Relaxed surfaces of ScLuCo2Ni2 (Imm2)

Miller indices refer to the conventional cell with roughly a = 4.9 Å, b = 4.8 Å, c = 7.1 Å. A slab's termination, or an adsorbate's site, needn't be the most stable one. Unless it was free, the lattice is the bulk crystal's, which may come from another functional.

A (101) slab with N added as an adsorbate (8 Co, 4 Lu, 1 N, 8 Ni and 4 Sc atoms, net moment 9.9 μB), relaxed in RPBE with the first 15 atoms held:
25
Lattice="5.023 0 0 0.2774 8.5339 0 0 0 23.4696" pbc="T T F"
Ni 0.65 3.168 6.531
Lu 3.167 1.789 6.856
Lu 0.799 6.003 6.912
Co 0.661 1.732 8.422
Co 4.481 3.915 8.447
Co 2.126 8.141 8.443
Ni 1.967 3.891 8.481
Co 3.302 6.042 8.463
Ni 4.6 8.136 8.487
Sc 3.17 1.763 9.952
Sc 0.797 6.03 9.952
Ni 0.571 0.318 10.485
Ni 3.222 4.585 10.485
Lu 0.659 3.159 11.006
Lu 3.309 7.426 11.006
Ni 4.469 5.285 12.424
Ni 1.889 1.041 12.532
Co 4.415 1.04 12.579
Co 3.191 3.196 12.57
Co 2.025 5.324 12.596
Co 0.857 7.449 12.552
N 0.625 5.914 13.785
Sc 0.69 3.614 14.077
Sc 3.931 7.294 14.057
Ni 3.25 1.843 14.446

A (101) slab with N added as an adsorbate (8 Co, 4 Lu, 1 N, 8 Ni and 4 Sc atoms, net moment 9.6 μB), relaxed in RPBE with the first 15 atoms held:
25
Lattice="5.023 0 0 0.2774 8.5339 0 0 0 23.4696" pbc="T T F"
Ni 3.136 1.737 6.508
Sc 0.634 2.994 6.935
Sc 3.311 7.55 6.986
Co 4.35 1.008 8.434
Co 3.158 3.176 8.397
Co 1.965 5.309 8.407
Ni 4.512 5.308 8.445
Co 0.795 7.405 8.433
Ni 1.842 1.021 8.462
Lu 0.659 3.159 9.964
Lu 3.309 7.426 9.964
Ni 0.571 0.318 10.485
Ni 3.222 4.585 10.485
Sc 3.17 1.763 11.018
Sc 0.797 6.03 11.018
Ni 4.616 8.162 12.421
Ni 1.917 3.877 12.511
Co 4.414 3.873 12.549
Co 3.216 5.985 12.537
Co 0.616 1.715 12.553
Co 2.045 8.112 12.588
N 3.432 7.469 13.738
Lu 3.114 1.49 14.145
Lu 0.366 6.105 14.112
Ni 0.562 3.109 14.441

A (101) slab with N added as an adsorbate (8 Co, 4 Lu, 1 N, 8 Ni and 4 Sc atoms, net moment 9.2 μB), relaxed in RPBE with the first 15 atoms held:
25
Lattice="5.023 0 0 0.2774 8.5339 0 0 0 23.4696" pbc="T T F"
Ni 0.65 3.168 6.531
Lu 3.167 1.789 6.856
Lu 0.799 6.003 6.912
Co 0.661 1.732 8.422
Co 4.481 3.915 8.447
Co 2.126 8.141 8.443
Ni 1.967 3.891 8.481
Co 3.302 6.042 8.463
Ni 4.6 8.136 8.487
Sc 3.17 1.763 9.952
Sc 0.797 6.03 9.952
Ni 0.571 0.318 10.485
Ni 3.222 4.585 10.485
Lu 0.659 3.159 11.006
Lu 3.309 7.426 11.006
Ni 1.819 1.012 12.497
Co 2.009 5.201 12.541
Co 0.697 7.463 12.497
Co 4.335 1.016 12.557
Co 3.183 3.151 12.586
Ni 4.497 5.298 12.687
N 0.917 6.084 13.691
Sc 0.696 2.997 14.044
Sc 2.719 7.338 14.052
Ni 3.084 1.641 14.462

A (101) slab (8 Co, 4 Lu, 8 Ni and 4 Sc atoms, net moment 10.2 μB), relaxed in RPBE with the first 15 atoms held:
24
Lattice="5.023 0 0 0.2774 8.5339 0 0 0 23.4696" pbc="T T F"
Ni 0.65 3.168 6.531
Lu 3.167 1.789 6.856
Lu 0.799 6.003 6.912
Co 0.661 1.732 8.422
Co 4.481 3.915 8.447
Co 2.126 8.141 8.443
Ni 1.967 3.891 8.481
Co 3.302 6.042 8.463
Ni 4.6 8.136 8.487
Sc 3.17 1.763 9.952
Sc 0.797 6.03 9.952
Ni 0.571 0.318 10.485
Ni 3.222 4.585 10.485
Lu 0.659 3.159 11.006
Lu 3.309 7.426 11.006
Ni 1.842 1.02 12.506
Co 4.352 1.007 12.534
Ni 4.513 5.307 12.525
Co 0.797 7.403 12.535
Co 3.16 3.174 12.572
Co 1.966 5.307 12.563
Sc 0.636 2.981 14.035
Sc 3.315 7.556 13.983
Ni 3.138 1.738 14.462
